Relaxed structures: P6/mmm SrPd5(10-10) on R-3m KLaS2(0001)

4 cells of SrPd5(10-10) on 6 of KLaS2(0001), with [0001] along [11-20]; the film is strained by +3.0% and −2.7% in the plane and +0.4% along its normal. The learned potential PET-MAD placed the film on the substrate, for up to three pairs of terminations. DFT then relaxed up to 6 Å on each side of the interface, with the rest of the substrate held and the rest of the film rigid, and the same atoms of each slab alone.

The interface (18 K, 18 La, 60 Pd, 36 S and 12 Sr atoms), relaxed in r2SCAN+rVV10:
144
Lattice="-2.136 3.6996 0 -19.2236 -11.0988 0 0 0 50.4" pbc="T T F"
K -17.121 -7.419 7.345
K -10.714 -3.719 7.345
K -4.306 -0.02 7.345
S -14.989 -8.652 9.082
S -8.581 -4.953 9.082
S -2.173 -1.253 9.082
S -19.2 -8.618 9.156
S -12.793 -4.918 9.156
S -6.385 -1.219 9.156
La -14.935 -6.157 10.607
La -8.527 -2.457 10.607
La -2.119 1.242 10.607
La -17.109 -9.876 10.704
La -10.701 -6.176 10.704
La -4.293 -2.477 10.704
S -17.062 -7.382 12.201
S -12.844 -7.415 12.195
S -10.654 -3.683 12.201
S -6.436 -3.716 12.195
S -4.246 0.017 12.201
S -0.028 -0.016 12.195
K -19.224 -8.632 14.251
K -14.952 -8.632 14.251
K -12.816 -4.933 14.251
K -8.544 -4.933 14.251
K -6.408 -1.233 14.251
K -2.136 -1.233 14.251
S -17.088 -9.866 16.344
S -14.952 -6.166 16.344
S -10.68 -6.166 16.344
S -8.544 -2.466 16.344
S -4.272 -2.466 16.344
S -2.136 1.233 16.344
La -17.088 -7.399 17.881
La -12.816 -7.399 17.881
La -10.68 -3.7 17.881
La -6.408 -3.7 17.881
La -4.272 0 17.881
La 0 0 17.881
S -19.224 -8.632 19.419
S -14.952 -8.632 19.419
S -12.816 -4.933 19.419
S -8.544 -4.933 19.419
S -6.408 -1.233 19.419
S -2.136 -1.233 19.419
K -17.088 -9.866 21.512
K -14.952 -6.166 21.512
K -10.68 -6.166 21.512
K -8.544 -2.466 21.512
K -4.272 -2.466 21.512
K -2.136 1.233 21.512
S -4.311 -0.024 23.541
S -21.298 -7.365 23.61
S -17.108 -7.412 23.592
S -12.797 -7.388 23.567
S -10.687 -3.704 23.574
S -8.537 0.002 23.593
La -4.255 2.474 25.035
La -17.064 -4.92 25.094
La -12.825 -4.938 25.147
La -10.673 -1.23 25.121
La -19.221 -8.632 25.237
La -6.443 -1.256 25.177
S -2.175 1.209 26.544
S -14.946 -6.163 26.584
S -10.671 -6.161 26.641
S -8.594 -2.496 26.646
S -6.371 1.251 26.602
S -19.154 -6.127 26.733
K -4.24 0.013 28.398
K -16.904 -7.295 28.545
K -10.777 -3.755 28.542
Pd -14.811 -3.634 30.683
Pd -19.642 -6.422 30.751
Pd -9.983 -0.846 30.763
Pd -5.199 1.917 30.908
Pd -19.771 -8.963 31.377
Pd -14.913 -6.159 31.428
Pd -12.589 -4.817 31.448
Pd -7.709 -1.999 31.359
Pd -5.302 -0.609 31.475
Pd -2.954 0.747 31.453
Pd -17.463 -7.631 31.568
Pd -10.024 -3.337 31.558
Pd -17.237 -5.034 31.977
Pd -12.389 -2.235 31.965
Pd -7.593 0.534 32.069
Pd -2.805 3.298 32.064
Pd -16.117 -6.854 33.709
Sr -19.628 -6.414 33.734
Pd -11.364 -4.109 33.707
Sr -14.812 -3.634 33.687
Pd -6.564 -1.338 33.716
Sr -10.001 -0.85 33.734
Pd -1.712 1.463 33.715
Sr -5.199 1.917 33.789
Pd -17.213 -5.02 35.262
Pd -12.412 -2.248 35.261
Pd -7.606 0.526 35.283
Pd -2.794 3.305 35.283
Pd -19.752 -8.951 36.037
Pd -17.348 -7.565 36.04
Pd -14.946 -6.177 36.037
Pd -12.542 -4.79 36.04
Pd -10.14 -3.402 36.037
Pd -7.736 -2.015 36.04
Pd -5.334 -0.627 36.037
Pd -2.93 0.759 36.04
Pd -19.619 -6.408 36.817
Pd -14.813 -3.633 36.817
Pd -10.007 -0.859 36.817
Pd -5.202 1.916 36.817
Pd -18.55 -8.257 38.361
Pd -13.744 -5.483 38.361
Sr -17.217 -5.014 38.359
Pd -8.938 -2.708 38.361
Sr -12.412 -2.239 38.359
Pd -4.132 0.067 38.361
Sr -7.606 0.535 38.359
Sr -2.8 3.31 38.359
Pd -19.619 -6.409 39.879
Pd -14.813 -3.634 39.879
Pd -10.007 -0.859 39.879
Pd -5.202 1.915 39.879
Pd -19.751 -8.951 40.702
Pd -17.351 -7.565 40.705
Pd -14.945 -6.176 40.702
Pd -12.545 -4.791 40.705
Pd -10.139 -3.402 40.702
Pd -7.739 -2.016 40.705
Pd -5.334 -0.627 40.702
Pd -2.933 0.759 40.705
Pd -17.216 -5.02 41.489
Pd -12.41 -2.245 41.489
Pd -7.604 0.529 41.489
Pd -2.798 3.304 41.489
Sr -19.618 -6.403 42.852
Sr -14.812 -3.629 42.852
Sr -10.006 -0.854 42.852
Sr -5.2 1.921 42.852
Pd -16.148 -6.869 43.048
Pd -11.342 -4.095 43.048
Pd -6.536 -1.32 43.048
Pd -1.73 1.455 43.048

The strained slab of P6/mmm SrPd5(10-10) alone (60 Pd and 12 Sr atoms), relaxed in r2SCAN+rVV10:
72
Lattice="-2.136 3.6996 0 -19.2236 -11.0988 0 0 0 25.6" pbc="T T F"
Pd -19.619 -6.41 6.697
Pd -14.813 -3.635 6.697
Pd -10.007 -0.86 6.697
Pd -5.201 1.914 6.697
Pd -19.725 -8.938 7.336
Pd -17.376 -7.581 7.336
Pd -14.919 -6.163 7.336
Pd -12.57 -4.807 7.336
Pd -10.113 -3.388 7.336
Pd -7.764 -2.032 7.336
Pd -5.308 -0.614 7.336
Pd -2.958 0.743 7.336
Pd -17.215 -5.022 7.949
Pd -12.409 -2.248 7.949
Pd -7.604 0.527 7.949
Pd -2.798 3.302 7.949
Pd -16.147 -6.872 9.61
Sr -19.619 -6.407 9.632
Pd -11.341 -4.097 9.61
Sr -14.813 -3.632 9.632
Pd -6.535 -1.322 9.61
Sr -10.007 -0.858 9.632
Pd -1.729 1.452 9.61
Sr -5.201 1.917 9.632
Pd -17.215 -5.022 11.174
Pd -12.409 -2.247 11.174
Pd -7.603 0.528 11.174
Pd -2.797 3.302 11.174
Pd -19.751 -8.951 11.936
Pd -17.347 -7.565 11.938
Pd -14.945 -6.177 11.936
Pd -12.541 -4.79 11.938
Pd -10.139 -3.402 11.936
Pd -7.735 -2.016 11.938
Pd -5.333 -0.627 11.936
Pd -2.929 0.759 11.938
Pd -19.619 -6.408 12.715
Pd -14.813 -3.634 12.715
Pd -10.007 -0.859 12.715
Pd -5.201 1.916 12.715
Pd -18.549 -8.258 14.259
Pd -13.744 -5.483 14.259
Sr -17.217 -5.014 14.257
Pd -8.938 -2.708 14.259
Sr -12.411 -2.24 14.257
Pd -4.132 0.066 14.259
Sr -7.605 0.535 14.257
Sr -2.799 3.31 14.257
Pd -19.619 -6.409 15.777
Pd -14.813 -3.634 15.777
Pd -10.007 -0.86 15.777
Pd -5.201 1.915 15.777
Pd -19.751 -8.951 16.6
Pd -17.351 -7.566 16.604
Pd -14.945 -6.176 16.6
Pd -12.544 -4.791 16.604
Pd -10.139 -3.402 16.6
Pd -7.739 -2.016 16.604
Pd -5.333 -0.627 16.6
Pd -2.933 0.759 16.604
Pd -17.215 -5.02 17.388
Pd -12.409 -2.246 17.388
Pd -7.603 0.529 17.388
Pd -2.797 3.304 17.388
Sr -19.617 -6.403 18.75
Sr -14.811 -3.629 18.75
Sr -10.005 -0.854 18.75
Sr -5.199 1.921 18.75
Pd -16.148 -6.87 18.946
Pd -11.342 -4.095 18.946
Pd -6.536 -1.32 18.946
Pd -1.73 1.454 18.946

The interface (18 K, 18 La, 60 Pd, 36 S and 12 Sr atoms), relaxed in r2SCAN+rVV10:
144
Lattice="-2.136 3.6996 0 -19.2236 -11.0988 0 0 0 48" pbc="T T F"
K -17.121 -7.419 6.564
K -10.714 -3.719 6.564
K -4.306 -0.02 6.564
S -14.989 -8.652 8.3
S -8.581 -4.953 8.3
S -2.173 -1.253 8.3
S -19.2 -8.618 8.374
S -12.793 -4.918 8.374
S -6.385 -1.219 8.374
La -14.935 -6.157 9.826
La -8.527 -2.457 9.826
La -2.119 1.242 9.826
La -17.109 -9.876 9.923
La -10.701 -6.176 9.923
La -4.293 -2.477 9.923
S -17.062 -7.382 11.419
S -12.844 -7.415 11.414
S -10.654 -3.683 11.419
S -6.436 -3.716 11.414
S -4.246 0.017 11.419
S -0.028 -0.016 11.414
K -19.224 -8.632 13.469
K -14.952 -8.632 13.469
K -12.816 -4.933 13.469
K -8.544 -4.933 13.469
K -6.408 -1.233 13.469
K -2.136 -1.233 13.469
S -17.088 -9.866 15.563
S -14.952 -6.166 15.563
S -10.68 -6.166 15.563
S -8.544 -2.466 15.563
S -4.272 -2.466 15.563
S -2.136 1.233 15.563
La -17.088 -7.399 17.1
La -12.816 -7.399 17.1
La -10.68 -3.7 17.1
La -6.408 -3.7 17.1
La -4.272 0 17.1
La 0 0 17.1
S -19.224 -8.632 18.638
S -14.952 -8.632 18.638
S -12.816 -4.933 18.638
S -8.544 -4.933 18.638
S -6.408 -1.233 18.638
S -2.136 -1.233 18.638
K -17.088 -9.866 20.731
K -14.952 -6.166 20.731
K -10.68 -6.166 20.731
K -8.544 -2.466 20.731
K -4.272 -2.466 20.731
K -2.136 1.233 20.731
S -17.071 -7.392 22.601
S -2.244 3.632 22.643
S -12.743 -7.332 22.698
S -4.392 -0.028 22.956
S -6.511 -3.648 23.117
S -10.567 -3.49 23.117
La -19.244 -8.656 24.073
La -17.084 -4.932 24.13
La -12.768 -4.864 24.203
La -2.126 -1.195 24.358
La -6.519 -1.179 24.609
La -8.563 -4.772 24.883
S -19.252 -6.209 25.489
S -15.056 -6.225 25.654
S -1.993 1.337 25.752
S -10.764 -6.209 25.948
S -4.326 -2.405 26.119
S -8.624 -2.187 26.59
K -17.344 -7.611 27.269
K -13.082 -5.197 27.486
K -3.958 0.2 27.496
Pd -9.215 -1.05 28.809
Sr -6.002 -1.72 29.098
Sr -10.306 -4.006 29.206
Pd -4.236 2.284 29.249
Pd -18.899 -6.204 29.251
Pd -14.053 -3.433 29.332
Sr -0.996 1.652 29.359
Sr -15.312 -6.676 29.681
Pd -8.156 -2.685 30.718
Pd -17.825 -8.077 30.792
Pd -3.472 0.198 30.777
Pd -12.861 -5.247 30.859
Pd -8.023 -0.118 31.337
Pd -10.412 -1.486 31.369
Pd -5.71 1.331 31.384
Pd -20.093 -6.932 31.562
Pd -17.666 -5.54 31.592
Pd -15.214 -4.141 31.642
Pd -12.791 -2.767 31.607
Pd -3.288 2.763 31.637
Pd -5.792 -1.219 32.246
Pd -10.488 -3.934 32.352
Pd -0.999 1.612 32.399
Pd -15.38 -6.702 32.502
Sr -8.126 -2.56 33.849
Pd -6.847 0.653 33.807
Sr -17.805 -8.103 33.89
Sr -12.937 -5.311 33.915
Pd -16.452 -4.862 33.926
Pd -11.552 -2.065 33.871
Sr -3.406 0.199 33.868
Pd -2.035 3.466 33.902
Pd -15.372 -6.718 35.435
Pd -10.566 -3.944 35.435
Pd -5.76 -1.169 35.435
Pd -0.954 1.606 35.435
Pd -20.043 -6.949 36.213
Pd -17.639 -5.562 36.215
Pd -15.238 -4.174 36.213
Pd -12.834 -2.788 36.215
Pd -10.432 -1.399 36.213
Pd -8.028 -0.013 36.215
Pd -5.626 1.375 36.213
Pd -3.222 2.762 36.215
Pd -17.776 -8.107 36.977
Pd -12.97 -5.332 36.977
Pd -8.164 -2.557 36.977
Pd -3.358 0.218 36.977
Sr -15.375 -6.713 38.533
Pd -18.842 -6.255 38.529
Sr -10.569 -3.938 38.533
Pd -14.036 -3.48 38.529
Sr -5.763 -1.163 38.533
Pd -9.23 -0.706 38.529
Sr -0.957 1.611 38.533
Pd -4.424 2.069 38.529
Pd -17.773 -8.105 40.21
Pd -12.967 -5.33 40.21
Pd -8.161 -2.556 40.21
Pd -3.355 0.219 40.21
Pd -20.071 -6.967 40.814
Pd -17.613 -5.547 40.817
Pd -15.266 -4.192 40.814
Pd -12.807 -2.773 40.817
Pd -10.46 -1.417 40.814
Pd -8.001 0.002 40.817
Pd -5.654 1.358 40.814
Pd -3.195 2.777 40.817
Pd -15.373 -6.721 41.493
Pd -10.567 -3.946 41.493
Pd -5.761 -1.171 41.493
Pd -0.955 1.603 41.493

The strained slab of P6/mmm SrPd5(10-10) alone (60 Pd and 12 Sr atoms), relaxed in r2SCAN+rVV10:
72
Lattice="-2.136 3.6996 0 -19.2236 -11.0988 0 0 0 25.6" pbc="T T F"
Pd -18.846 -6.235 6.635
Pd -14.04 -3.461 6.635
Pd -9.234 -0.686 6.635
Pd -4.428 2.089 6.635
Sr -15.376 -6.695 6.856
Sr -10.57 -3.921 6.856
Sr -5.764 -1.146 6.856
Sr -0.958 1.629 6.856
Pd -17.778 -8.085 8.207
Pd -12.972 -5.311 8.207
Pd -8.166 -2.536 8.207
Pd -3.36 0.239 8.207
Pd -20.045 -6.928 8.988
Pd -17.646 -5.543 8.987
Pd -15.239 -4.153 8.988
Pd -12.841 -2.768 8.987
Pd -10.433 -1.378 8.988
Pd -8.035 0.007 8.987
Pd -5.627 1.397 8.988
Pd -3.229 2.781 8.987
Pd -15.375 -6.698 9.838
Pd -10.569 -3.923 9.838
Pd -5.763 -1.149 9.838
Pd -0.957 1.626 9.838
Sr -17.779 -8.084 11.335
Sr -12.973 -5.309 11.335
Pd -16.444 -4.848 11.336
Sr -8.167 -2.534 11.335
Pd -11.638 -2.074 11.336
Sr -3.361 0.24 11.335
Pd -6.832 0.701 11.336
Pd -2.026 3.476 11.336
Pd -15.376 -6.699 12.888
Pd -10.57 -3.924 12.888
Pd -5.764 -1.149 12.888
Pd -0.958 1.625 12.888
Pd -20.048 -6.929 13.666
Pd -17.644 -5.543 13.668
Pd -15.242 -4.155 13.666
Pd -12.838 -2.768 13.668
Pd -10.436 -1.38 13.666
Pd -8.032 0.007 13.668
Pd -5.63 1.395 13.666
Pd -3.226 2.781 13.668
Pd -17.78 -8.087 14.43
Pd -12.974 -5.312 14.43
Pd -8.168 -2.538 14.43
Pd -3.363 0.237 14.43
Sr -15.379 -6.693 15.986
Pd -18.846 -6.236 15.982
Sr -10.573 -3.919 15.986
Pd -14.04 -3.461 15.982
Sr -5.767 -1.144 15.986
Pd -9.234 -0.686 15.982
Sr -0.961 1.631 15.986
Pd -4.428 2.088 15.982
Pd -17.777 -8.086 17.663
Pd -12.972 -5.311 17.663
Pd -8.166 -2.536 17.663
Pd -3.36 0.238 17.663
Pd -20.076 -6.947 18.267
Pd -17.617 -5.528 18.27
Pd -15.27 -4.172 18.267
Pd -12.811 -2.753 18.27
Pd -10.464 -1.398 18.267
Pd -8.005 0.022 18.27
Pd -5.658 1.377 18.267
Pd -3.199 2.796 18.27
Pd -15.377 -6.701 18.946
Pd -10.571 -3.926 18.946
Pd -5.765 -1.152 18.946
Pd -0.959 1.623 18.946
